Relaxed structures from a DFT study of atomic Cl adsorbed on bare Ir(111)

They can include metastable forms and reference structures, such as a clean host or a free molecule. Learned potentials proposed many of the starting structures, and made any amorphous part.

A slab (ClIr64), relaxed in rev-vdW-DF2 with the first 32 atoms held:
65
Lattice="10.9141 0 0 -5.4571 9.4519 0 0 0 24.156" pbc="T T F"
Ir 0 1.575 5.033
Ir 2.729 1.575 5.033
Ir 5.457 1.575 5.033
Ir 8.186 1.575 5.033
Ir -1.364 3.938 5.033
Ir 1.364 3.938 5.033
Ir 4.092 3.938 5.033
Ir 6.821 3.938 5.033
Ir -2.729 6.302 5.033
Ir 0 6.302 5.033
Ir 2.729 6.302 5.033
Ir 5.457 6.302 5.033
Ir -4.092 8.664 5.033
Ir -1.364 8.664 5.033
Ir 1.364 8.664 5.033
Ir 4.092 8.664 5.033
Ir 1.364 0.788 7.26
Ir 4.092 0.788 7.26
Ir 6.821 0.788 7.26
Ir 9.55 0.788 7.26
Ir 0 3.15 7.26
Ir 2.729 3.15 7.26
Ir 5.457 3.15 7.26
Ir 8.186 3.15 7.26
Ir -1.364 5.514 7.26
Ir 1.364 5.514 7.26
Ir 4.092 5.514 7.26
Ir 6.821 5.514 7.26
Ir -2.729 7.877 7.26
Ir 0 7.877 7.26
Ir 2.729 7.877 7.26
Ir 5.457 7.877 7.26
Ir -1.359 2.36 9.445
Ir 1.369 2.359 9.447
Ir 4.098 2.363 9.448
Ir -2.724 4.725 9.45
Ir -4.09 7.085 9.448
Ir -5.452 9.45 9.447
Ir 6.825 2.36 9.45
Ir 0.005 4.747 9.481
Ir 2.734 4.724 9.451
Ir 5.462 4.723 9.45
Ir -1.359 7.088 9.455
Ir 1.367 7.088 9.456
Ir 4.097 7.085 9.451
Ir -2.702 9.437 9.48
Ir 0.004 9.448 9.455
Ir 2.713 9.437 9.481
Ir -0.001 1.576 11.636
Ir 2.723 1.587 11.638
Ir 5.459 1.611 11.635
Ir 8.196 1.584 11.637
Ir -1.367 3.925 11.637
Ir 1.373 3.921 11.639
Ir 4.096 3.935 11.64
Ir 6.827 3.935 11.64
Ir -2.758 6.282 11.635
Ir 2.766 6.28 11.634
Ir 5.461 6.3 11.64
Ir -4.106 8.664 11.638
Ir 4.113 8.665 11.639
Ir 0.005 6.247 11.663
Ir -1.41 8.691 11.666
Ir 1.414 8.688 11.663
Cl 0.006 7.873 13.552

A slab (ClIr64), relaxed in vdW-DF2 with the first 32 atoms held:
65
Lattice="11.2731 0 0 -5.6365 9.7628 0 0 0 24.9504" pbc="T T F"
Ir 0 1.627 5.198
Ir 2.818 1.627 5.198
Ir 5.637 1.627 5.198
Ir 8.455 1.627 5.198
Ir -1.409 4.068 5.198
Ir 1.409 4.068 5.198
Ir 4.227 4.068 5.198
Ir 7.045 4.068 5.198
Ir -2.818 6.509 5.198
Ir 0 6.509 5.198
Ir 2.818 6.509 5.198
Ir 5.637 6.509 5.198
Ir -4.227 8.949 5.198
Ir -1.409 8.949 5.198
Ir 1.409 8.949 5.198
Ir 4.227 8.949 5.198
Ir 1.409 0.814 7.499
Ir 4.227 0.814 7.499
Ir 7.045 0.814 7.499
Ir 9.864 0.814 7.499
Ir 0 3.254 7.499
Ir 2.818 3.254 7.499
Ir 5.637 3.254 7.499
Ir 8.455 3.254 7.499
Ir -1.409 5.695 7.499
Ir 1.409 5.695 7.499
Ir 4.227 5.695 7.499
Ir 7.045 5.695 7.499
Ir -2.818 8.136 7.499
Ir 0 8.136 7.499
Ir 2.818 8.136 7.499
Ir 5.637 8.136 7.499
Ir -1.407 2.439 9.748
Ir 0.002 0.001 9.75
Ir 1.41 2.439 9.751
Ir 4.23 2.443 9.753
Ir 7.046 2.439 9.755
Ir -2.817 4.882 9.755
Ir 0.003 4.914 9.797
Ir 2.821 4.881 9.757
Ir 5.639 4.88 9.757
Ir -1.406 7.323 9.763
Ir 1.409 7.322 9.764
Ir 4.229 7.32 9.757
Ir 7.045 7.319 9.753
Ir -2.788 9.745 9.796
Ir 2.791 9.744 9.797
Ir 0.001 9.76 9.763
Ir -0.004 1.629 12.015
Ir 2.809 1.645 12.02
Ir 8.464 1.641 12.019
Ir 5.637 1.671 12.014
Ir 1.419 4.047 12.02
Ir -1.417 4.053 12.019
Ir 4.227 4.065 12.022
Ir 7.051 4.065 12.021
Ir 0.002 6.438 12.045
Ir -2.856 6.486 12.014
Ir 2.861 6.484 12.013
Ir 5.639 6.511 12.022
Ir -4.248 8.948 12.02
Ir -1.474 8.986 12.045
Ir 1.471 8.982 12.045
Ir 4.25 8.951 12.02
Cl 0.014 8.127 14.055

A slab (ClIr64), relaxed in RPBE with the first 32 atoms held:
65
Lattice="10.9911 0 0 -5.4956 9.5186 0 0 0 24.3264" pbc="T T F"
Ir 0 1.586 5.068
Ir 2.748 1.586 5.068
Ir 5.496 1.586 5.068
Ir 8.244 1.586 5.068
Ir -1.373 3.966 5.068
Ir 1.373 3.966 5.068
Ir 4.121 3.966 5.068
Ir 6.869 3.966 5.068
Ir -2.748 6.346 5.068
Ir 0 6.346 5.068
Ir 2.748 6.346 5.068
Ir 5.496 6.346 5.068
Ir -4.121 8.725 5.068
Ir -1.373 8.725 5.068
Ir 1.373 8.725 5.068
Ir 4.121 8.725 5.068
Ir 1.373 0.794 7.311
Ir 4.121 0.794 7.311
Ir 6.869 0.794 7.311
Ir 9.617 0.794 7.311
Ir 0 3.173 7.311
Ir 2.748 3.173 7.311
Ir 5.496 3.173 7.311
Ir 8.244 3.173 7.311
Ir -1.373 5.553 7.311
Ir 1.373 5.553 7.311
Ir 4.121 5.553 7.311
Ir 6.869 5.553 7.311
Ir -2.748 7.932 7.311
Ir 0 7.932 7.311
Ir 2.748 7.932 7.311
Ir 5.496 7.932 7.311
Ir -1.369 2.377 9.508
Ir 1.378 2.376 9.511
Ir 4.127 2.38 9.512
Ir 6.873 2.377 9.513
Ir -2.743 4.758 9.513
Ir 0.006 4.783 9.548
Ir 2.753 4.758 9.515
Ir 5.501 4.757 9.513
Ir -4.118 7.135 9.512
Ir -1.368 7.137 9.519
Ir 1.376 7.138 9.52
Ir 4.126 7.135 9.515
Ir -5.49 9.516 9.511
Ir -2.719 9.502 9.547
Ir 0.005 9.514 9.519
Ir 2.73 9.502 9.547
Ir -0.001 1.587 11.714
Ir 2.742 1.599 11.716
Ir 5.498 1.624 11.712
Ir 8.254 1.596 11.715
Ir 1.383 3.948 11.717
Ir -1.377 3.952 11.715
Ir 4.124 3.963 11.718
Ir 6.875 3.962 11.718
Ir -2.779 6.325 11.712
Ir 0.005 6.292 11.743
Ir 2.787 6.324 11.711
Ir 5.5 6.345 11.718
Ir -4.135 8.724 11.716
Ir 1.423 8.749 11.743
Ir 4.142 8.726 11.717
Ir -1.419 8.752 11.746
Cl 0.005 7.927 13.67
